Relaxed structures: Fm-3m ZrN(100) on Fm-3m CaTe(100)

2 cells of ZrN(100) on 1 of CaTe(100), with [010] along [011]; the film is strained by −1.8% and −1.8% in the plane and +0.8% along its normal. The learned potential PET-MAD placed the film on the substrate, for up to three pairs of terminations. DFT then relaxed up to 6 Å on each side of the interface, with the rest of the substrate held and the rest of the film rigid, and the same atoms of each slab alone.

The strained slab of Fm-3m ZrN(100) alone (12 N and 12 Zr atoms), relaxed in r2SCAN+rVV10:
24
Lattice="4.497 0 0 0 4.497 0 0 0 25.6" pbc="T T F"
N 2.187 0.03 6.973
N 4.435 2.278 6.973
Zr 4.435 0.03 7.143
Zr 2.187 2.278 7.143
N 4.435 0.03 9.333
N 2.187 2.278 9.333
Zr 2.187 0.03 9.371
Zr 4.435 2.278 9.371
N 2.187 0.029 11.646
Zr 4.435 0.029 11.646
Zr 2.187 2.278 11.646
N 4.435 2.278 11.646
Zr 2.187 0.029 13.954
N 4.435 0.029 13.954
N 2.187 2.278 13.954
Zr 4.435 2.278 13.954
Zr 4.433 0.028 16.242
Zr 2.185 2.276 16.242
N 2.186 0.028 16.275
N 4.435 2.276 16.275
Zr 2.186 0.029 18.443
Zr 4.434 2.277 18.443
N 4.435 0.029 18.662
N 2.187 2.277 18.662
